Relaxed surfaces of ScO (Fm-3m)

Miller indices refer to the conventional cell with roughly a = 4.5 Å. A slab's termination, or an adsorbate's site, needn't be the most stable one. Unless it was free, the lattice is the bulk crystal's, which may come from another functional.

A (100) slab with N2 added as an adsorbate (N2O16Sc16), relaxed in RPBE with the first 16 atoms held:
34
Lattice="6.3814 0 0 0 6.3814 0 0 0 21.6685" pbc="T T F"
O 1.595 1.595 6.051
O 4.786 1.595 6.051
O 1.595 4.786 6.051
O 4.786 4.786 6.051
Sc 0 0 6.274
Sc 3.191 0 6.274
Sc 0 3.191 6.274
Sc 3.191 3.191 6.274
Sc 1.595 1.595 8.342
Sc 4.786 1.595 8.342
Sc 1.595 4.786 8.342
Sc 4.786 4.786 8.342
O 0 0 8.526
O 3.191 0 8.526
O 0 3.191 8.526
O 3.191 3.191 8.526
Sc 3.166 6.357 10.634
O 1.577 1.606 10.719
O 4.815 1.625 10.719
Sc 0.035 3.226 10.729
Sc 3.156 3.217 10.714
O 4.797 4.768 10.719
Sc 0.026 6.347 10.714
O 1.593 4.784 10.834
O 3.353 0.162 12.632
Sc 4.848 1.657 12.848
O 6.255 0.023 12.907
O 3.214 3.064 12.907
O 6.348 3.157 13.105
Sc 1.683 1.333 13.42
Sc 1.578 4.769 13.392
Sc 4.524 4.874 13.42
N 3.076 5.315 14.759
N 2.124 6.267 14.759

A (100) slab with N2 added as an adsorbate (N2O16Sc16), relaxed in RPBE with the first 16 atoms held:
34
Lattice="6.3814 0 0 0 6.3814 0 0 0 21.6685" pbc="T T F"
O 1.595 1.595 6.051
O 4.786 1.595 6.051
O 1.595 4.786 6.051
O 4.786 4.786 6.051
Sc 0 0 6.274
Sc 3.191 0 6.274
Sc 0 3.191 6.274
Sc 3.191 3.191 6.274
Sc 1.595 1.595 8.342
Sc 4.786 1.595 8.342
Sc 1.595 4.786 8.342
Sc 4.786 4.786 8.342
O 0 0 8.526
O 3.191 0 8.526
O 0 3.191 8.526
O 3.191 3.191 8.526
O 1.595 1.595 10.638
O 4.786 1.595 10.647
O 1.595 4.786 10.647
O 4.786 4.786 10.655
Sc 0.014 0.014 10.814
Sc 3.177 0.014 10.814
Sc 0.014 3.177 10.814
Sc 3.177 3.177 10.814
Sc 4.786 1.595 12.883
Sc 1.595 4.786 12.883
Sc 4.786 4.786 12.864
Sc 1.595 1.595 13.004
O 3.224 3.224 13.068
O 6.348 3.224 13.068
O 3.224 6.348 13.068
O 6.348 6.348 13.068
N 1.593 1.595 15.253
N 1.59 1.595 16.387
